Relaxed structures: C2/m Zn2V2O7(021) on Fd-3m Si(110)

1 cell of Zn2V2O7(021) on 2 of Si(110), with [1-12] along [1-1-2]; the film is strained by +3.4% and −2.4% in the plane and −0.2% along its normal. The learned potential PET-MAD placed the film on the substrate, for up to three pairs of terminations. DFT then relaxed up to 6 Å on each side of the interface, with the rest of the substrate held and the rest of the film rigid, and the same atoms of each slab alone.

The interface (4 H, 42 O, 48 Si, 12 V and 12 Zn atoms), relaxed in r2SCAN+rVV10:
118
Lattice="3.8403 5.431 0 -3.8403 5.431 0 0 0 56" pbc="T T F"
H 0.008 2.223 6.798
H -1.909 4.58 6.797
H 1.932 4.58 6.797
H 0.008 7.654 6.798
Si 0.008 1.355 8.014
Si -1.913 5.451 8.013
Si 1.927 5.451 8.013
Si 0.008 6.786 8.014
Si 0.006 2.723 9.914
Si -1.913 4.077 9.912
Si 1.927 4.077 9.912
Si 0.006 8.154 9.914
Si 0.004 1.359 11.826
Si -1.918 5.435 11.827
Si 1.922 5.435 11.827
Si 0.004 6.79 11.826
Si 0 2.716 13.741
Si -1.92 4.073 13.741
Si 1.92 4.073 13.741
Si 0 8.146 13.741
Si 0 1.358 15.661
Si -1.92 5.431 15.661
Si 1.92 5.431 15.661
Si 0 6.789 15.661
Si 0 2.716 17.581
Si -1.92 4.073 17.581
Si 1.92 4.073 17.581
Si 0 8.146 17.581
Si 0 1.358 19.501
Si -1.92 5.431 19.501
Si 1.92 5.431 19.501
Si 0 6.789 19.501
Si 0 2.716 21.421
Si -1.92 4.073 21.421
Si 1.92 4.073 21.421
Si 0 8.146 21.421
Si 0 1.358 23.341
Si -1.92 5.431 23.341
Si 1.92 5.431 23.341
Si 0 6.789 23.341
Si -0.005 2.735 25.185
Si -1.911 4.085 25.274
Si 1.912 4.081 25.3
Si 0.006 8.159 25.301
Si -0.033 1.293 26.989
Si -1.884 5.493 27.174
Si 1.887 5.387 27.276
Si 0.037 6.834 27.271
Si 0.018 2.664 28.818
Si -1.855 4.097 29.056
Si 0.002 8.295 29.156
Si 1.835 4.072 29.271
O -0.055 1.354 29.873
O -1.785 4.772 30.619
O 0.258 7.72 30.746
Zn -0.756 6.252 31.518
V 0.032 1.268 31.602
Zn 1.728 4.1 31.745
V 1.236 8.98 31.931
O -1.198 2.318 32.013
O -2.262 7.425 31.977
O -0.279 10.454 32.141
O 0.283 5.127 32.656
O -2.574 3.651 33.588
O 1.952 3.763 34.114
Zn 3.509 5.01 34.428
V 0.376 5.301 34.431
O 0.329 1.436 34.505
O -0.81 6.638 34.614
O 1.748 6.179 34.944
V -2.124 7.704 35.01
Zn -1.759 2.685 35.161
O -0.309 4.085 35.443
O 0.436 9.358 35.901
O 1.668 2.507 36.71
O -1.549 2.493 37.182
Zn -0.018 3.817 37.491
V 0.506 9.632 37.581
O 0.476 5.723 37.741
O 3.092 5.38 37.889
O -1.963 5.057 38.054
V 1.854 6.579 38.204
Zn -1.451 6.96 38.299
O 0.092 8.279 38.605
O 0.713 2.835 39.074
O 1.944 6.846 39.882
O -1.273 6.832 40.355
Zn 0.258 8.156 40.664
V 0.782 3.109 40.754
O -3.089 4.63 40.914
O -0.473 4.287 41.061
O 2.154 3.965 41.226
V -1.71 5.487 41.377
Zn 2.666 5.868 41.471
O 0.368 1.756 41.778
O 0.988 7.174 42.246
O -1.62 5.753 43.055
O 2.935 5.627 43.51
Zn 0.565 1.582 43.836
V 1 7.47 43.917
O 1.007 3.536 43.964
O -1.437 2.832 44.389
O -0.266 8.573 44.377
V 2.317 4.383 44.534
Zn -1.025 4.79 44.733
O 0.679 6.013 44.815
O -2.48 6.139 45.434
O 2.321 4.578 46.278
O -0.521 4.498 46.708
Zn 0.867 5.857 46.855
V -2.82 6.302 47.127
O -0.409 1.759 47.233
O 1.015 7.632 47.4
Zn -0.55 8.753 47.413
V -1.378 3.319 47.723
O -2.949 4.682 47.824
O -1.65 7.241 47.861
O -0.92 3.476 49.218

The strained slab of C2/m Zn2V2O7(021) alone (42 O, 12 V and 12 Zn atoms), relaxed in r2SCAN+rVV10:
66
Lattice="3.8403 5.431 0 -3.8403 5.431 0 0 0 33.6" pbc="T T F"
O -0.259 0.785 7.058
O 0.46 7.883 8.44
O -2.062 5.006 8.454
V 0.201 0.938 8.553
Zn -0.635 6.362 8.863
O -2.197 7.488 8.872
O -0.767 2.498 9.05
V -2.198 3.39 9.157
Zn 1.795 3.834 9.414
O 3.2 5.187 9.566
O 0.343 5.109 9.997
O 1.316 8.985 10.852
O 1.976 3.685 11.466
Zn -0.151 10.325 11.551
V 0.354 5.3 11.742
O 0.267 1.42 11.883
O -0.902 6.553 11.898
O 1.661 6.154 12.317
Zn -1.741 2.67 12.446
V -2.17 7.65 12.357
O -0.271 4.063 12.772
O 0.445 9.362 13.22
O 1.677 2.51 14.029
O -1.54 2.496 14.501
Zn -0.009 3.82 14.81
V 0.514 9.636 14.901
O 0.485 5.726 15.06
O 3.1 5.383 15.208
O -1.954 5.06 15.373
V 1.863 6.583 15.524
Zn -1.442 6.963 15.618
O 0.101 8.283 15.925
O 0.721 2.838 16.393
O 1.953 6.849 17.202
O -1.264 6.835 17.674
Zn 0.267 8.159 17.983
V 0.791 3.112 18.073
O -3.08 4.634 18.233
O -0.464 4.291 18.381
O 2.162 3.968 18.546
V -1.701 5.49 18.696
Zn 2.675 5.871 18.791
O 0.377 1.76 19.097
O 0.997 7.177 19.565
O -1.611 5.757 20.374
O 2.944 5.63 20.83
Zn 0.574 1.585 21.155
V 1.009 7.474 21.236
O 1.016 3.539 21.283
O -1.429 2.836 21.708
O -0.257 8.576 21.697
V 2.326 4.386 21.853
Zn -1.016 4.794 22.053
O 0.688 6.016 22.134
O -2.471 6.142 22.753
O 2.33 4.581 23.597
O -0.512 4.501 24.028
Zn 0.876 5.86 24.175
V -2.811 6.305 24.446
O -0.4 1.763 24.552
O 1.024 7.636 24.72
Zn -0.541 8.757 24.733
V -1.369 3.323 25.043
O -2.94 4.686 25.143
O -1.641 7.245 25.18
O -0.911 3.479 26.538
